Relaxed surfaces of AcPd2Si2 (I4/mmm)

Miller indices refer to the conventional cell with roughly a = 4.3 Å, c = 10.0 Å. A slab's termination, or an adsorbate's site, needn't be the most stable one. Unless it was free, the lattice is the bulk crystal's, which may come from another functional.

A (112) slab with H added as an adsorbate (3 Ac, 1 H, 6 Pd and 6 Si atoms), relaxed in RPBE with the first 9 atoms held:
16
Lattice="5.931 0 0 0 6.2882 0 0 0 22.4477" pbc="T T F"
Si 3.247 0 6.774
Ac 4.322 3.144 7.229
Pd 1.328 1.44 7.509
Pd 1.328 4.848 7.509
Si 5.287 0 8.026
Si 1.555 3.144 9.297
Ac 2.598 0 9.974
Pd 5.563 1.652 9.974
Pd 5.563 4.637 9.974
Si 3.646 3.144 10.629
Si 5.83 0.002 11.89
Pd 3.894 1.444 12.423
Pd 3.895 4.846 12.418
Ac 0.88 3.146 12.627
Si 2.033 0 13.174
H 1.543 6.261 14.62

A (112) slab with CO added as an adsorbate (3 Ac, 1 C, 1 O, 6 Pd and 6 Si atoms), relaxed in RPBE with the first 9 atoms held:
17
Lattice="5.931 0 0 0 6.2882 0 0 0 22.4477" pbc="T T F"
Si 3.247 0 6.774
Ac 4.322 3.144 7.229
Pd 1.328 1.44 7.509
Pd 1.328 4.848 7.509
Si 5.287 0 8.026
Si 1.555 3.144 9.297
Ac 2.598 0 9.974
Pd 5.563 1.652 9.974
Pd 5.563 4.637 9.974
Si 3.631 3.196 10.666
Si 5.802 6.275 11.9
Pd 3.864 1.423 12.365
Ac 0.897 3.169 12.736
Pd 3.87 4.761 12.81
Si 1.914 0.063 13.094
C 4.212 4.134 14.621
O 4.161 3.929 15.767

A (112) slab with CO added as an adsorbate (3 Ac, 1 C, 1 O, 6 Pd and 6 Si atoms), relaxed in RPBE with the first 9 atoms held:
17
Lattice="5.931 0 0 0 6.2882 0 0 0 22.4477" pbc="T T F"
Si 3.247 0 6.774
Ac 4.322 3.144 7.229
Pd 1.328 1.44 7.509
Pd 1.328 4.848 7.509
Si 5.287 0 8.026
Si 1.555 3.144 9.297
Ac 2.598 0 9.974
Pd 5.563 1.652 9.974
Pd 5.563 4.637 9.974
Si 3.639 3.144 10.575
Si 5.837 0 11.931
Pd 3.915 1.537 12.548
Pd 3.915 4.751 12.548
Ac 0.948 3.144 12.802
Si 1.992 0 13.074
C 4.062 3.144 13.99
O 3.526 3.144 15.056

A (112) slab (3 Ac, 6 Pd and 6 Si atoms), relaxed in RPBE with the first 9 atoms held:
15
Lattice="5.931 0 0 0 6.2882 0 0 0 22.4477" pbc="T T F"
Si 3.247 0 6.774
Ac 4.322 3.144 7.229
Pd 1.328 1.44 7.509
Pd 1.328 4.848 7.509
Si 5.287 0 8.026
Si 1.555 3.144 9.297
Ac 2.598 0 9.974
Pd 5.563 1.652 9.974
Pd 5.563 4.637 9.974
Si 3.645 3.144 10.67
Si 5.84 0 11.93
Pd 3.872 1.435 12.446
Pd 3.872 4.854 12.445
Ac 0.882 3.145 12.73
Si 1.955 0 13.159
